Relaxed structures from a DFT study of gaseous SiF2I; name: difluoroiodosilyl radical

They can include metastable forms and fragments. An ion may have rearranged or come apart. Learned potentials proposed many of the starting structures.

The neutral form of SiF2I (2 F, 1 I and 1 Si atoms, doublet), relaxed in ωB97X-D3(BJ):
4
pbc="F F F"
Si -0.304 0.101 0.414
F 0.996 0.918 0.838
F -1.047 0.987 -0.682
I 0.356 -2.006 -0.571

The cation of SiF2I (2 F, 1 I and 1 Si atoms, charge +1, singlet), relaxed in ωB97X-D3(BJ):
4
pbc="F F F"
Si -0.023 0.14 0.038
F 0.88 0.91 1.019
F -1.192 0.98 -0.507
I 0.335 -2.029 -0.55

The anion of SiF2I (2 F, 1 I and 1 Si atoms, charge -1, singlet), relaxed in ωB97X-D3(BJ):
4
pbc="F F F"
Si -0.445 0.109 0.653
F 1.043 0.814 0.818
F -0.986 1.037 -0.606
I 0.389 -1.96 -0.865
